Relaxed structures from a DFT study of interstitial H in amorphous InGaZnO4 of low density (5.24 g/cm³)

They can include metastable forms and reference structures, such as a clean host or a free molecule. Learned potentials proposed many of the starting structures, and made any amorphous part.

A periodic cell (Ga24HIn24O96Zn24, charge -1), relaxed in HSE06:
169
Lattice="13.4297 0 0 0 13.4297 0 0 0 13.4297" pbc="T T T"
In 11.484 0.257 0.034
In 7.759 5.177 0.029
O 4.21 2.04 0.079
Zn 4.256 5.946 0.1
O 8.853 9.752 0.286
O 5.391 10.032 0.276
O 7.015 1.739 0.418
O 12.5 2.457 0.74
O 11.341 7.974 0.733
O 9.974 1.579 0.948
Ga 9.582 11.252 1.172
O 1.956 0.095 1.281
O 1.864 3.005 1.374
O 8.495 6.463 1.434
In 9.522 8.177 1.605
O 3.508 5.324 1.722
In 13.196 8.107 1.707
Ga 4.798 10.892 1.708
O 5.064 12.791 1.673
O 12.491 13.188 1.743
O 7.957 3.872 1.77
In 0.513 1.358 2.026
Ga 6.71 2.604 2.067
Ga 3.493 3.519 2.139
O 8.516 12.318 2.17
In 11.131 2.842 2.306
O 3.116 10.686 2.264
O 10.675 10.499 2.423
Zn 9.249 0.593 2.465
O 1.631 7.721 2.524
Zn 2.882 12.601 2.611
O 5.099 2.943 2.829
Zn 12.382 11.555 2.824
Zn 8.816 5.163 2.909
O 6.218 10.687 2.881
O 10.75 4.701 2.996
O -0.001 9.853 2.962
O 7.496 1.277 3.088
In 6.628 12.778 3.053
In 2.333 5.989 3.341
Zn 2.033 9.481 3.266
O 12.072 7.295 3.377
O 8.822 8.438 3.528
O 12.721 2.266 3.616
O 0.397 4.958 3.635
O 1.698 1.549 3.886
O 10.166 1.509 3.907
O 2.894 3.939 3.92
Ga 12.071 5.548 3.976
Zn 9.689 10.162 4.021
Ga 1.103 3.293 4.238
Ga 6.617 9.767 4.367
O 3.013 12.576 4.485
O 12.148 12.632 4.538
O 6.281 8.01 4.606
Ga 11.795 0.996 4.694
O 8.037 5.53 4.65
In 12.682 8.7 4.745
Ga 8.023 7.342 4.815
Zn 8.186 1.327 4.947
Zn 4.618 3.253 4.858
O 3.382 6.544 5.021
O 2.927 9.334 5.124
O 8.119 10.614 5.143
O 6.66 13.143 5.09
Ga 2.628 0.744 5.266
Zn 4.499 8.115 5.407
O 11.028 9.794 5.413
Zn 3.612 11.142 5.545
O 6.733 2.567 5.618
O 4.237 1.522 5.668
O 5.479 10.495 5.692
O 11.824 5.532 5.811
O 0.343 10.157 5.833
O 0.954 3.634 6.024
O 0.541 7.506 5.959
In 12.2 11.462 6.25
Ga 6.856 11.646 6.25
In 7.596 4.293 6.289
Ga 5.827 1.015 6.445
O 8.742 7.838 6.419
Ga 1.619 8.98 6.427
O 11.89 1.447 6.495
O 8.691 0.606 6.642
O 4.732 4.373 6.591
In 0.31 5.524 6.669
Ga 3.593 5.811 6.673
O 1.642 0.845 6.801
O 9.45 3.613 6.853
In 9.491 9.759 6.933
Zn 10.049 1.855 7.179
Zn 10.948 4.62 7.348
O 4.65 7.316 7.293
In 0.207 2.33 7.393
O 3.082 11.62 7.431
O 10.461 11.567 7.449
O 5.869 12.75 7.411
O 7.3 5.634 7.83
O 2.117 5.701 7.754
O 7.843 10.912 7.797
O 13.127 12.099 7.945
O 2.156 8.787 8.139
O 5.754 1.767 8.212
O 12.724 4.195 8.162
In 8.937 12.75 8.211
Zn 4.887 3.449 8.251
Ga 6.083 6.895 8.327
In 9.08 6.91 8.295
Ga 4.67 11.685 8.285
In 1.568 12.806 8.261
Zn 12.039 0.058 8.517
O 10.23 8.627 8.539
O 5.279 10.045 8.831
O 10.353 0.773 8.921
Zn 1.35 7.151 8.88
H 13.206 9.963 9.033
O 0.161 1.168 9.082
O 7.447 7.991 9.098
O 10.166 5.438 9.205
O 12.954 6.9 9.303
In 3.789 8.684 9.39
In 12.04 8.8 9.439
In 7.22 10.014 9.643
Ga 5.908 0.665 9.668
O 7.535 13.184 9.726
O 4.596 12.715 9.82
O 4.484 4.022 9.961
O 5.167 6.987 9.966
In 12.391 5.05 10.095
O 1.759 12.597 10.332
O 2.504 7.248 10.435
Zn 3.668 5.672 10.47
Zn 10.539 1.631 10.606
O 10.984 3.498 10.835
O 8.745 10.992 10.797
Zn 0.603 0.75 10.907
Zn 6.905 7.233 10.986
Ga 3.339 12.001 11.03
Ga 9.742 4.996 11.133
O 3.555 10.117 11.109
O 5.811 1.501 11.287
O 11.38 8.959 11.422
Ga 8.259 12.735 11.377
O 6.411 9.099 11.506
O 0.145 4.21 11.625
O 8.311 6.155 11.589
O 12.172 0.977 11.679
O 11.273 5.976 11.736
O 9.2 0.834 11.83
In 4.91 3.309 11.893
Zn 10.133 10.252 11.99
O 1.685 1.688 12.159
O 3.22 4.767 12.221
Zn 12.243 2.988 12.308
Zn 1.94 7.569 12.261
Ga 4.646 9.187 12.299
O 8.905 3.754 12.433
Ga 11.884 7.522 12.464
O 7.04 12.277 12.638
O 3.767 12.817 12.592
In 1.642 3.662 12.85
O 5.814 4.92 12.912
O 3.766 7.717 12.885
Zn 7.155 10.341 12.958
In 5.632 0.318 13.135
Ga 8.658 2.081 13.103
O 0.252 7.634 13.056
O 10.428 11.909 13.111
Ga 2.81 0.826 13.292

A periodic cell (Ga24HIn24O96Zn24, charge -1), relaxed in r2SCAN:
169
Lattice="13.4297 0 0 0 13.4297 0 0 0 13.4297" pbc="T T T"
In 11.495 0.249 0.001
Zn 4.186 5.962 0.044
O 4.133 2.084 0.138
In 7.611 5.147 0.187
O 8.891 9.728 0.22
O 5.412 10.118 0.156
O 6.97 1.812 0.443
O 11.433 8.11 0.565
O 12.459 2.389 0.669
O 9.955 1.434 1.045
Ga 9.612 11.216 1.113
O 1.97 0.05 1.284
O 1.775 3.013 1.399
O 8.634 6.445 1.404
In 13.262 8.149 1.613
In 9.662 8.183 1.571
Ga 4.801 10.874 1.639
O 3.579 5.243 1.68
O 5.062 12.794 1.669
O 12.484 13.158 1.73
In 0.511 1.304 2.02
O 7.681 4.006 1.985
Ga 3.491 3.421 2.074
Ga 6.655 2.548 2.159
O 3.131 10.682 2.242
In 11.126 2.792 2.276
O 8.579 12.196 2.256
O 10.727 10.444 2.358
O 1.684 7.72 2.482
Zn 9.36 0.427 2.609
Zn 2.942 12.604 2.621
O 6.21 10.648 2.832
Zn 12.417 11.534 2.808
O 5.005 2.732 2.875
O 10.782 4.688 2.893
Zn 8.882 5.185 2.911
O 0.05 9.862 2.915
In 6.644 12.729 3.041
O 7.563 1.216 3.063
O 12.04 7.332 3.232
In 2.393 5.97 3.281
Zn 2.072 9.471 3.266
O 8.813 8.48 3.454
O 12.746 2.274 3.596
O 0.437 4.968 3.579
Ga 12.114 5.576 3.817
O 1.726 1.514 3.861
O 10.2 1.512 3.942
O 2.903 3.925 3.878
Zn 9.673 10.22 3.944
Ga 1.117 3.272 4.175
Ga 6.628 9.745 4.328
O 3.097 12.575 4.491
O 12.196 12.637 4.512
O 6.298 7.984 4.604
Ga 11.841 0.997 4.705
O 8.16 5.551 4.669
In 12.672 8.714 4.669
Ga 8.068 7.365 4.752
Zn 8.143 1.31 4.932
Zn 4.563 3.24 4.865
O 3.404 6.544 4.999
O 2.957 9.327 5.115
O 8.114 10.648 5.089
O 6.657 13.156 5.085
Ga 2.619 0.722 5.273
O 11.027 9.84 5.347
Zn 4.52 8.117 5.412
O 6.661 2.59 5.537
O 11.882 5.587 5.638
Zn 3.624 11.13 5.572
O 0.391 10.198 5.726
O 5.485 10.461 5.667
O 4.179 1.551 5.773
O 0.565 7.521 5.843
O 1.002 3.601 5.979
In 7.647 4.238 6.231
In 12.243 11.458 6.244
Ga 6.816 11.649 6.231
O 8.807 7.932 6.324
Ga 1.607 8.993 6.39
Ga 5.807 1.028 6.462
O 11.901 1.451 6.501
In 0.356 5.519 6.517
O 4.65 4.38 6.608
O 8.621 0.83 6.689
Ga 3.526 5.826 6.667
O 1.554 0.763 6.759
In 9.478 9.887 6.867
O 9.506 3.746 6.98
Zn 10.105 1.968 7.182
Zn 10.988 4.882 7.197
O 4.58 7.322 7.345
O 10.428 11.73 7.307
In 0.21 2.351 7.394
O 5.834 12.764 7.399
O 3.121 11.569 7.469
O 7.274 5.563 7.761
O 2.046 5.763 7.75
O 7.824 11.011 7.75
H 12.369 9.135 7.863
O 13.102 11.994 8.035
O 12.74 4.266 8.097
O 2.091 8.82 8.12
O 5.781 1.799 8.222
Zn 4.77 3.4 8.223
In 8.913 6.972 8.163
In 8.889 12.857 8.164
Ga 4.727 11.634 8.33
In 1.56 12.746 8.259
Ga 5.962 6.682 8.36
Zn 12.018 0.014 8.497
O 10.729 6.222 8.689
O 9.579 8.974 8.791
O 5.388 9.995 8.822
O 10.365 0.821 8.892
Zn 1.272 7.217 8.896
O 0.138 1.153 9.062
O 7.268 7.792 9.119
In 11.595 8.352 9.216
In 3.831 8.656 9.281
In 7.457 9.839 9.546
Ga 5.897 0.689 9.682
O 7.558 13.279 9.745
O 4.628 12.705 9.837
O 4.242 3.883 9.929
O 13.116 7.012 9.882
In 12.33 5.088 10.036
O 5.124 6.755 10.015
O 1.769 12.611 10.344
Zn 3.536 5.596 10.41
O 2.56 7.275 10.359
Zn 10.45 1.678 10.568
O 10.788 3.609 10.74
Zn 0.594 0.764 10.872
O 8.709 11.008 10.852
Zn 6.839 7.071 11.021
O 3.579 10.108 11.047
Ga 3.353 11.986 11.024
O 11.395 8.972 11.227
O 5.761 1.514 11.314
Ga 8.256 12.76 11.385
O 0.057 4.131 11.547
O 6.476 8.989 11.481
O 12.105 1.002 11.6
Ga 9.78 4.935 11.641
O 8.247 5.955 11.646
O 9.17 0.903 11.844
O 11.26 6.013 11.763
In 4.791 3.299 11.881
Zn 10.168 10.231 11.912
O 1.62 1.669 12.186
Zn 12.199 2.923 12.227
O 3.108 4.781 12.211
Zn 1.99 7.607 12.153
Ga 4.704 9.171 12.214
Ga 12.02 7.602 12.301
O 3.77 12.83 12.585
O 7.097 12.325 12.714
O 5.747 4.938 12.825
In 1.531 3.663 12.865
O 3.788 7.743 12.867
Zn 7.211 10.334 12.85
O 9.139 3.765 12.959
O 0.34 7.652 12.989
O 10.432 11.909 13.048
In 5.627 0.326 13.157
Ga 8.67 2.013 13.236
Ga 2.781 0.809 13.285

A periodic cell (Ga24HIn24O96Zn24, charge -1), relaxed in HSE06:
169
Lattice="13.4297 0 0 0 13.4297 0 0 0 13.4297" pbc="T T T"
In 11.52 0.24 0.021
O 4.162 2.038 0.07
Zn 4.181 5.953 0.061
In 7.6 5.123 0.165
O 8.887 9.745 0.226
O 5.428 10.083 0.175
O 6.985 1.779 0.448
O 11.4 8.079 0.603
O 12.486 2.403 0.701
O 9.984 1.457 1.018
Ga 9.617 11.227 1.118
O 1.987 0.071 1.294
O 1.817 3.009 1.381
O 8.591 6.429 1.381
In 9.589 8.166 1.518
In 13.237 8.156 1.633
Ga 4.819 10.873 1.637
O 3.564 5.28 1.716
O 5.078 12.785 1.661
O 12.526 13.17 1.728
In 0.535 1.321 2.027
O 7.677 3.993 1.958
Ga 6.643 2.547 2.141
Ga 3.473 3.472 2.125
O 3.152 10.676 2.239
O 8.55 12.251 2.176
In 11.153 2.788 2.291
O 10.721 10.506 2.383
O 1.659 7.719 2.483
Zn 9.332 0.473 2.571
Zn 2.95 12.591 2.617
O 6.217 10.659 2.84
Zn 12.419 11.55 2.821
O 5 2.768 2.86
O 10.783 4.675 2.904
Zn 8.873 5.169 2.893
O 0.039 9.857 2.925
In 6.653 12.733 3.027
O 7.543 1.231 3.071
Zn 2.07 9.472 3.249
In 2.362 5.988 3.298
O 12.077 7.32 3.265
O 8.838 8.443 3.43
O 12.755 2.264 3.607
O 0.431 4.954 3.574
Ga 12.114 5.566 3.833
O 1.724 1.534 3.876
O 10.216 1.504 3.921
O 2.888 3.943 3.905
Zn 9.696 10.159 3.956
Ga 1.108 3.279 4.203
Ga 6.62 9.756 4.334
O 3.044 12.565 4.496
O 12.21 12.637 4.538
O 6.301 7.994 4.584
Ga 11.842 0.992 4.708
O 8.15 5.55 4.657
Ga 8.063 7.363 4.739
In 12.685 8.704 4.687
Zn 8.129 1.307 4.936
Zn 4.557 3.246 4.879
O 3.385 6.539 5.002
O 2.952 9.321 5.116
O 8.12 10.631 5.082
O 6.668 13.149 5.071
Ga 2.613 0.72 5.276
Zn 4.516 8.098 5.396
O 11.038 9.813 5.368
O 6.676 2.597 5.573
Zn 3.616 11.127 5.57
O 4.194 1.53 5.729
O 11.891 5.565 5.653
O 0.384 10.178 5.745
O 5.487 10.474 5.663
O 0.557 7.513 5.874
O 0.981 3.612 5.999
In 7.672 4.246 6.228
In 12.244 11.441 6.247
Ga 6.826 11.651 6.22
O 8.799 7.938 6.307
Ga 1.612 8.982 6.397
Ga 5.8 1.025 6.457
O 11.911 1.463 6.499
O 4.614 4.37 6.622
In 0.343 5.519 6.553
O 8.659 0.803 6.67
Ga 3.514 5.826 6.67
O 1.592 0.793 6.793
In 9.481 9.884 6.869
O 9.51 3.744 6.982
Zn 10.108 1.966 7.187
Zn 10.991 4.884 7.224
O 4.585 7.31 7.325
O 10.439 11.71 7.314
In 0.211 2.352 7.404
O 5.835 12.76 7.379
O 3.127 11.578 7.47
O 7.272 5.58 7.736
O 7.832 11.015 7.741
O 2.038 5.772 7.753
H 12.364 9.152 7.913
O 13.117 12.017 8.008
O 12.741 4.266 8.126
In 8.905 6.987 8.14
O 2.116 8.82 8.122
In 8.909 12.852 8.149
O 5.749 1.783 8.214
Zn 4.748 3.388 8.234
In 1.569 12.743 8.248
Ga 5.964 6.695 8.344
Ga 4.735 11.636 8.319
Zn 12.029 0.027 8.487
O 10.697 6.229 8.695
O 9.576 8.971 8.777
O 5.384 9.997 8.826
O 10.367 0.813 8.898
Zn 1.284 7.23 8.912
O 0.13 1.168 9.067
O 7.27 7.802 9.103
In 11.58 8.331 9.232
In 3.834 8.662 9.296
In 7.454 9.843 9.53
Ga 5.9 0.683 9.67
O 7.563 13.277 9.707
O 4.633 12.699 9.828
O 4.248 3.894 9.943
O 13.104 6.99 9.854
O 5.123 6.774 9.992
In 12.346 5.078 10.064
O 1.778 12.604 10.323
Zn 3.549 5.611 10.441
O 2.562 7.293 10.38
Zn 10.457 1.671 10.577
O 10.799 3.612 10.752
O 8.697 11.01 10.842
Zn 0.596 0.753 10.868
Zn 6.849 7.085 11.001
Ga 3.357 11.978 11.013
O 3.59 10.101 11.054
O 11.377 8.962 11.237
O 5.79 1.517 11.292
Ga 8.229 12.767 11.352
O 6.47 8.992 11.472
O 12.104 1.007 11.632
O 0.059 4.142 11.586
Ga 9.776 4.937 11.63
O 8.239 5.948 11.636
O 9.154 0.89 11.829
O 11.253 6.019 11.768
In 4.804 3.288 11.868
Zn 10.183 10.27 11.896
O 1.616 1.655 12.189
O 3.116 4.767 12.225
Zn 1.976 7.652 12.172
Ga 4.707 9.164 12.227
Zn 12.205 2.925 12.257
Ga 11.992 7.609 12.332
O 3.766 12.812 12.574
O 7.059 12.321 12.659
O 5.737 4.917 12.834
Zn 7.207 10.341 12.832
In 1.554 3.641 12.854
O 9.109 3.755 12.921
O 3.784 7.74 12.873
O 0.314 7.704 13.005
In 5.621 0.329 13.134
O 10.471 11.904 13.065
Ga 8.672 2.002 13.221
Ga 2.787 0.794 13.276
